Relaxed surfaces of Al3GeZnN5 (P21)

Miller indices refer to the conventional cell with roughly a = 6.3 Å, b = 5.1 Å, c = 13.6 Å, beta = 96.7°. A slab's termination, or an adsorbate's site, needn't be the most stable one. Unless it was free, the lattice is the bulk crystal's, which may come from another functional.

A (001) slab (12 Al, 4 Ge, 20 N and 4 Zn atoms), relaxed in r2SCAN with the first 16 atoms held:
40
Lattice="5.0749 0 0 0 6.2941 0 0 0 25.7027" pbc="T T F"
N 0.671 1.573 10.488
Ge 2.531 1.575 10.601
Zn 2.535 4.719 10.615
N 0.488 4.721 10.67
N 3.025 1.574 12.403
Zn 5.074 1.571 12.417
N 3.198 4.715 12.537
Ge 5.06 4.719 12.461
Al 2.538 3.15 13.341
Al 2.535 6.286 13.327
N 0.646 3.234 13.365
N 0.645 6.202 13.369
N 3.156 0.011 15.106
N 3.161 3.136 15.142
Al 0.002 3.155 15.135
Al 5.071 6.284 15.142
N 3.019 1.573 6.983
Zn 4.89 1.573 7.176
N 3.205 4.72 7.201
Ge 4.94 4.72 7.359
Al 2.551 0.065 7.839
Al 2.551 3.081 7.838
N 0.665 3.225 7.957
N 0.665 6.216 7.957
N 3.176 0.093 9.693
N 3.176 3.054 9.691
Al 5.05 0.006 9.767
Al 5.05 3.141 9.767
Al 2.511 4.72 15.949
N 0.617 1.572 15.976
Al 2.516 1.573 15.959
N 0.61 4.72 16.015
N 3.199 1.497 17.774
N 3.197 4.794 17.769
Al 0.018 1.618 17.864
Al 0.017 4.672 17.874
Ge 2.396 6.292 18.368
Zn 2.362 3.146 18.549
N 0.664 0.001 18.57
N 0.489 3.142 18.678

A (10-2) slab (36 Al, 12 Ge, 60 N and 12 Zn atoms), relaxed in r2SCAN:
120
Lattice="5.0749 0 0 0 17.4189 0 0 0 28.7349" pbc="T T F"
N 3.063 4.402 6.998
Zn 4.96 4.263 7.127
N 3.194 7.449 7.531
N 0.674 2.592 7.663
Al 4.964 7.409 7.739
Al 2.422 2.916 7.773
Ge 2.561 5.805 8.037
N 3.194 10.51 8.018
N 0.684 5.835 8.15
Al 4.945 10.472 8.234
N 3.06 13.628 8.497
N 0.645 8.837 8.587
Al 2.563 8.876 8.554
Zn 4.956 13.602 8.639
Al 2.566 11.935 9.007
N 3.206 16.681 9.032
N 0.674 11.853 9.125
Al 4.977 16.69 9.226
N 3.217 2.264 9.305
Ge 0.001 2.356 9.329
Ge 2.576 15.024 9.521
N 0.7 15.111 9.652
N 3.188 5.561 9.832
Al 0.002 5.454 9.914
N 0.667 0.74 9.964
Al 2.545 0.673 10.024
N 3.162 8.54 10.402
Al 5.064 8.524 10.425
N 0.49 3.742 10.534
Zn 2.545 3.786 10.551
N 3.202 11.558 10.812
Ge 5.053 11.617 10.882
Al 2.553 6.867 11.019
N 0.631 6.856 11.051
N 3.204 14.844 11.312
N 0.655 9.969 11.417
Al 0.003 14.715 11.398
Al 2.552 9.948 11.496
Zn 5.069 0.417 11.889
N 3.027 0.452 11.87
N 0.508 12.998 11.992
Zn 2.56 13.057 11.996
Al 0.002 3.481 12.342
N 3.186 3.467 12.437
Al 2.552 16.138 12.487
N 0.665 16.041 12.557
Al 0.004 6.538 12.82
N 3.166 6.549 12.792
Ge 2.529 1.828 13.012
N 0.666 1.887 13.078
Zn 0.004 9.655 13.319
N 3.033 9.661 13.316
N 0.624 4.871 13.458
Al 2.538 4.89 13.495
Al 0.011 12.74 13.807
Al 2.543 7.937 13.935
N 3.204 12.701 13.907
N 0.651 7.864 13.994
N 3.218 15.738 14.206
Ge 0.003 15.82 14.282
N 0.681 11.141 14.529
Ge 2.541 11.059 14.453
N 3.189 1.596 14.741
Al 0.006 1.523 14.8
N 0.666 14.178 14.828
Al 2.549 14.138 14.928
Al 0 4.57 15.239
N 3.161 4.589 15.277
N 0.495 17.218 15.419
Zn 2.542 17.224 15.416
N 3.203 7.573 15.657
Ge 5.066 7.632 15.722
N 0.629 2.911 15.943
Al 2.542 2.922 15.915
Al 0.015 10.741 16.248
N 3.202 10.838 16.178
N 0.648 5.993 16.298
Al 2.539 5.979 16.393
Zn 0.022 13.822 16.738
N 3.045 13.881 16.743
Zn 2.532 9.043 16.846
N 0.49 9.008 16.865
Al 0.014 16.931 17.239
Al 2.541 12.164 17.336
N 3.193 16.91 17.318
N 0.666 12.035 17.423
Al 0.015 2.593 17.716
N 3.168 2.604 17.684
N 0.665 15.321 17.923
Ge 2.515 15.262 17.853
Zn 0.007 5.674 18.184
N 3.027 5.718 18.2
N 0.624 0.92 18.332
Al 2.527 0.936 18.31
Al 0.008 8.787 18.711
Al 2.54 4.006 18.821
N 3.204 8.72 18.771
N 0.651 3.899 18.903
N 3.238 11.768 19.083
Ge 0.039 11.855 19.214
Ge 2.538 7.103 19.405
N 0.679 7.196 19.43
Al 2.439 10.188 19.509
N 3.211 15.025 19.61
N 0.669 10.197 19.702
Al 0.029 14.943 19.728
N 3.182 0.623 20.148
Zn 2.418 13.277 20.096
Al 0.026 0.584 20.181
N 0.522 13.251 20.238
Al 2.407 16.406 20.501
N 3.222 3.625 20.585
Ge 0.024 3.655 20.698
N 0.657 16.369 20.717
Al 2.426 2.051 20.996
Al 4.96 6.544 20.962
N 3.211 6.868 21.072
N 0.657 2.011 21.203
Zn 2.422 5.197 21.608
N 0.526 5.058 21.737

A (100) slab (24 Al, 8 Ge, 40 N and 8 Zn atoms), relaxed in r2SCAN with the first 31 atoms held:
80
Lattice="5.0749 0 0 0 13.5871 0 0 0 26.0265" pbc="T T F"
Ge 2.523 3.799 10.711
N 0.66 3.875 10.707
N 3.025 2.02 10.917
Zn 5.072 1.966 10.925
Ge 2.531 12.001 11.339
N 0.671 12.112 11.325
N 3.025 10.211 11.547
Zn 5.074 10.196 11.546
N 0.624 6.645 11.972
Al 2.539 6.636 11.955
N 3.184 4.869 12.081
Al 0 4.855 12.167
Al 2.537 1.261 12.584
N 0.655 1.233 12.699
N 3.192 13.084 12.69
Al 0 13.056 12.805
Al 2.538 9.461 13.222
N 0.646 9.448 13.308
Al 0.002 7.681 13.434
N 3.161 7.671 13.417
N 0.488 4.106 13.842
Zn 2.537 4.12 13.843
Ge 5.068 2.316 14.05
N 3.209 2.204 14.064
N 0.488 12.297 14.472
Zn 2.535 12.351 14.464
N 3.198 10.441 14.682
Ge 5.06 10.517 14.678
N 0.619 6.972 15.081
Al 2.534 7.01 15.098
Al 5.073 5.207 15.306
N 0.666 8.721 7.015
N 3.198 6.951 7.245
Al 2.442 8.57 7.21
Al 4.964 7.132 7.409
N 0.533 3.399 7.62
Zn 2.439 3.274 7.727
N 3.226 1.508 7.834
Ge 4.945 1.801 8.019
N 0.522 11.575 8.239
N 3.212 9.75 8.395
Ge 0.017 9.862 8.353
Zn 2.425 11.572 8.369
N 0.635 6.245 8.843
Al 2.545 6.248 8.838
Al 0.001 4.489 9.028
N 3.193 4.52 9.128
N 0.677 0.811 9.325
Al 2.552 0.877 9.435
Al 0.005 12.656 9.616
N 3.205 12.739 9.769
N 0.639 9.055 9.979
Al 2.531 9.11 10.092
N 3.156 7.345 10.316
Al 5.071 7.326 10.316
N 3.176 5.252 15.414
N 0.651 1.588 15.627
Al 2.538 1.613 15.715
Al 5.07 13.427 15.915
N 3.186 13.478 16.045
N 0.658 9.801 16.261
Al 2.542 9.876 16.377
Al 0.007 8.076 16.559
N 3.17 8.087 16.561
Ge 2.528 4.507 17.013
N 0.662 4.589 16.974
N 3.033 2.743 17.19
Zn 0.004 2.706 17.287
Zn 4.962 11.007 17.636
N 0.682 12.825 17.614
Ge 2.561 12.676 17.665
N 3.056 10.944 17.769
Al 2.426 7.209 18.001
Al 4.983 5.744 18.188
N 0.656 7.367 18.158
N 3.196 5.595 18.372
Al 2.394 1.82 18.687
Al 4.993 0.41 18.839
N 3.216 0.229 18.975
N 0.671 2.004 19.032

A (10-1) slab (24 Al, 8 Ge, 40 N and 8 Zn atoms), relaxed in r2SCAN with the first 28 atoms held:
80
Lattice="5.0749 0 0 0 14.2968 0 0 0 25.8834" pbc="T T F"
N 3.198 9.232 11.128
Ge 5.06 9.302 11.157
Al 2.537 14.112 11.168
N 0.655 14.036 11.259
Al 5.071 6.255 11.749
N 3.156 6.281 11.781
N 0.488 10.992 11.75
Zn 2.535 11.044 11.766
N 3.184 3.28 12.293
N 0.645 7.955 12.257
Al 0 3.23 12.365
Al 2.535 7.967 12.35
N 3.209 0.016 12.911
Ge 5.068 0.123 12.947
N 0.624 4.925 12.972
Al 2.539 4.924 12.952
N 0.488 1.824 13.543
Al 0 11.37 13.543
Zn 2.537 1.836 13.55
N 3.192 11.369 13.66
N 0.654 13.069 14.032
N 3.025 8.318 14.149
Zn 5.074 8.305 14.141
Al 2.537 13.069 14.149
Al 0.002 5.217 14.74
N 3.161 5.216 14.719
Ge 2.531 10.018 14.744
N 0.671 10.125 14.78
N 3.213 2.15 6.993
Ge 4.923 2.336 7.281
N 0.535 3.923 7.644
Zn 2.441 3.781 7.698
N 3.197 13.44 7.704
Al 4.962 13.506 7.862
N 0.679 0.844 7.962
Al 2.553 0.821 8.097
N 3.054 10.401 8.253
Zn 4.951 10.419 8.388
Ge 2.567 12.06 8.749
N 0.69 12.193 8.83
N 3.196 7.293 8.852
Al 4.954 7.321 9.052
Al 2.568 8.975 9.304
Al 5.07 4.284 9.386
N 0.672 8.936 9.425
N 3.189 4.275 9.495
N 3.009 1.223 9.967
Zn 5.056 1.194 10.03
N 0.643 5.935 9.98
Al 2.552 5.99 9.97
N 3.186 12.497 10.494
Ge 2.525 2.916 10.585
N 0.656 2.992 10.621
Al 5.06 12.397 10.608
Al 5.072 2.168 15.324
Al 2.522 6.92 15.297
N 3.177 2.161 15.448
N 0.641 6.841 15.397
N 0.608 3.851 15.91
Al 2.516 3.864 15.88
N 3.048 13.437 15.937
Zn 0.01 13.301 16.014
Ge 2.518 0.788 16.547
N 0.66 0.881 16.542
N 3.217 10.408 16.463
Al 0.031 10.362 16.638
Al 2.383 11.997 16.9
N 3.216 7.166 17.074
Ge 0.019 7.27 17.153
N 0.664 11.96 17.255
Zn 2.407 8.943 17.514
N 3.161 4.196 17.734
N 0.514 8.909 17.657
Al 0.009 4.219 17.752
Al 2.413 5.845 18.016
Al 4.978 1.368 18.138
N 3.192 1.161 18.244
N 0.644 5.885 18.213
Al 2.401 2.751 18.613
N 0.641 2.84 18.842

A (102) slab (36 Al, 12 Ge, 60 N and 12 Zn atoms), relaxed in r2SCAN with the first 44 atoms held:
120
Lattice="5.0749 0 0 0 19.5633 0 0 0 26.9804" pbc="T T F"
N 3.156 6.121 11.316
Al 5.071 6.081 11.327
Zn 2.535 12.628 11.312
N 0.488 12.591 11.353
Al 0 14.38 11.748
N 0.488 1.332 11.761
Zn 2.537 1.344 11.753
N 3.192 14.487 11.796
Al 5.073 3.115 12.183
N 3.182 3.205 12.211
Al 2.538 9.612 12.203
N 0.646 9.656 12.278
Ge 5.06 11.355 12.648
Al 2.537 17.904 12.612
N 3.198 11.299 12.7
N 0.655 17.955 12.718
N 0.624 6.647 13.042
Al 2.539 6.629 13.034
N 3.209 0.012 13.147
Ge 5.068 0.089 13.065
N 0.671 14.995 13.392
Al 0.002 8.378 13.505
N 3.161 8.359 13.497
Ge 2.531 14.918 13.474
N 0.66 3.708 13.839
N 3.192 16.614 13.821
Ge 2.523 3.652 13.891
Al 0 16.666 13.927
Al 0 5.395 14.336
N 3.184 5.35 14.261
N 0.645 11.802 14.329
Al 2.535 11.891 14.356
N 0.654 0.52 14.743
Al 2.537 0.626 14.791
N 3.025 13.675 14.778
Zn 5.074 13.662 14.786
N 3.025 2.415 15.186
Zn 5.072 2.379 15.227
N 0.619 8.885 15.224
Al 2.534 8.926 15.213
Al 5.071 10.638 15.669
N 3.156 10.678 15.658
N 0.488 17.148 15.695
Zn 2.535 17.185 15.654
N 0.526 8.036 7.016
Zn 2.423 8.181 7.117
N 3.209 9.908 7.444
N 0.533 16.324 7.446
Al 4.959 9.607 7.595
Zn 2.431 16.469 7.563
N 0.657 5.08 7.918
N 3.213 18.202 7.863
Al 4.962 17.897 8.023
Al 2.426 5.132 8.137
Ge 0.023 6.774 8.22
N 3.22 6.748 8.326
N 0.671 13.374 8.371
Al 2.443 13.407 8.554
Ge 0.033 15.066 8.654
N 0.66 2.142 8.833
N 3.232 15.026 8.782
Al 2.413 2.149 8.999
N 0.678 10.446 9.035
Al 0.025 3.817 9.127
Ge 2.537 10.355 9.067
N 3.182 3.82 9.175
N 3.207 12.042 9.474
Al 0.01 12.115 9.549
N 0.677 18.735 9.464
Ge 2.537 18.664 9.483
N 3.208 0.79 9.902
Al 0.014 0.857 9.951
N 0.642 7.23 9.976
Al 2.532 7.361 10.026
N 3.024 9.132 10.437
N 0.655 15.512 10.4
Zn 0.004 9.086 10.456
Al 2.538 15.663 10.464
N 3.025 17.444 10.844
N 0.615 4.347 10.899
Al 2.514 4.391 10.932
Zn 0.006 17.376 10.888
N 0.485 5.874 16.106
Zn 2.542 5.92 16.089
Al 5.062 18.922 16.068
N 3.186 19.051 16.127
Al 5.073 7.651 16.519
Al 2.536 14.176 16.526
N 3.181 7.783 16.57
N 0.64 14.197 16.622
Al 2.546 2.877 16.997
N 3.186 15.849 17.047
Ge 5.046 15.899 16.979
N 0.667 2.955 17.072
N 0.634 11.193 17.373
Al 2.547 11.168 17.402
Ge 0 4.646 17.475
N 3.215 4.552 17.507
N 3.162 12.894 17.816
N 0.69 19.527 17.752
Al 5.073 12.905 17.877
Ge 2.568 19.456 17.881
Al 4.973 1.586 17.986
N 3.201 1.6 18.159
N 0.683 8.267 18.224
Ge 2.562 8.239 18.327
Al 4.976 9.891 18.433
N 3.198 9.941 18.633
N 0.655 16.34 18.707
Al 2.555 16.467 18.795
Al 2.423 5.399 18.944
Zn 4.953 18.141 18.946
N 0.673 5.099 19.096
N 3.054 18.204 19.079
Zn 4.964 6.825 19.423
Al 2.421 13.645 19.369
N 3.066 6.972 19.523
N 0.655 13.399 19.534
Al 4.957 15.007 19.764
N 3.195 15.151 19.957

A (10-3) slab (36 Al, 12 Ge, 60 N and 12 Zn atoms), relaxed in r2SCAN:
120
Lattice="5.0749 0 0 0 21.9469 0 0 0 25.4221" pbc="T T F"
N 3.075 8.558 6.983
Zn 4.973 8.402 7.092
N 0.682 6.651 7.235
Al 2.43 6.94 7.418
N 3.067 16.928 7.385
Zn 4.964 16.761 7.474
N 0.675 15.006 7.586
Al 2.422 15.297 7.772
N 3.223 3.06 7.868
Al 4.988 2.973 8.038
N 0.682 1.356 8.166
N 3.211 11.414 8.17
Al 2.454 1.51 8.281
Ge 2.574 9.702 8.299
N 0.699 9.731 8.438
Al 4.982 11.364 8.367
N 3.196 19.778 8.625
Ge 2.56 18.052 8.716
Ge 0.009 6.023 8.799
N 3.221 5.967 8.772
N 0.683 18.056 8.827
Al 4.973 19.69 8.821
N 0.669 4.305 9.063
Al 2.556 4.254 9.107
N 3.216 14.292 9.103
Ge 0.002 14.377 9.148
Al 2.545 12.574 9.443
N 0.666 12.655 9.394
Al 0.012 0.657 9.733
N 3.181 0.659 9.758
Al 0.009 8.927 10.05
N 3.201 9.085 9.993
N 0.636 20.845 10.013
Al 2.544 20.85 10.001
N 0.494 7.116 10.275
Zn 2.551 7.184 10.325
N 3.186 17.406 10.41
Al 0.004 17.276 10.46
N 0.489 15.461 10.636
Zn 2.544 15.5 10.654
Zn 0.008 3.603 10.888
N 3.028 3.609 10.88
N 0.649 1.694 11.194
Al 2.542 1.795 11.165
N 3.025 11.926 11.185
Zn 5.07 11.879 11.195
Al 2.55 10.095 11.428
N 0.66 9.981 11.478
N 3.161 20.173 11.688
Al 5.069 20.159 11.688
N 0.628 18.375 11.896
Al 2.547 18.396 11.874
Al 0.008 6.493 11.994
N 3.197 6.439 12.101
Ge 2.538 4.718 12.3
Al 0.002 14.787 12.332
N 0.675 4.778 12.397
N 3.186 14.749 12.408
Ge 2.528 13.017 12.601
N 0.665 13.064 12.67
N 3.203 1.049 12.752
Ge 5.065 1.096 12.821
N 3.213 9.335 13.026
N 0.649 21.311 13.014
Ge 0 9.395 13.123
Al 2.539 21.273 13.09
N 0.659 7.674 13.321
Al 2.546 7.62 13.428
Al 0.009 17.664 13.548
N 3.165 17.685 13.526
N 0.623 15.887 13.734
Al 2.531 15.901 13.734
N 3.198 4.132 13.944
Al 0.012 4.018 13.994
N 0.487 2.187 14.237
Zn 2.532 2.234 14.227
N 3.187 12.419 14.228
Al 0.004 12.318 14.257
N 0.49 10.504 14.542
Zn 2.545 10.51 14.534
Zn 0.006 20.56 14.768
N 3.026 20.599 14.786
N 0.649 18.654 15.012
Al 2.542 18.784 14.962
Zn 0.014 6.929 15.097
N 3.031 6.997 15.147
N 0.664 5.028 15.429
Al 2.546 5.186 15.373
Al 0.006 15.21 15.421
N 3.173 15.215 15.409
N 0.644 13.454 15.665
Al 2.55 13.456 15.69
Al 0.008 1.539 15.979
N 3.203 1.458 16.028
Al 0.018 9.859 16.315
Ge 2.539 21.683 16.274
N 0.679 21.768 16.319
N 3.207 9.808 16.36
N 0.684 8.146 16.65
Ge 2.547 8.09 16.623
Al 2.436 16.37 16.601
N 3.221 18.004 16.595
Ge 0.023 18.008 16.706
N 0.658 16.282 16.797
N 3.237 4.382 16.984
Al 2.444 2.749 17.056
Ge 0.037 4.411 17.123
Al 4.991 12.603 17.141
N 0.674 2.699 17.252
N 3.22 12.757 17.256
Al 2.45 11.14 17.385
N 0.685 11.053 17.554
Al 4.96 20.763 17.65
N 3.212 21.054 17.836
Zn 2.427 19.299 17.948
Al 4.968 7.173 18.004
N 0.529 19.132 18.037
N 3.22 7.462 18.187
Zn 2.436 5.711 18.33
N 0.538 5.555 18.439
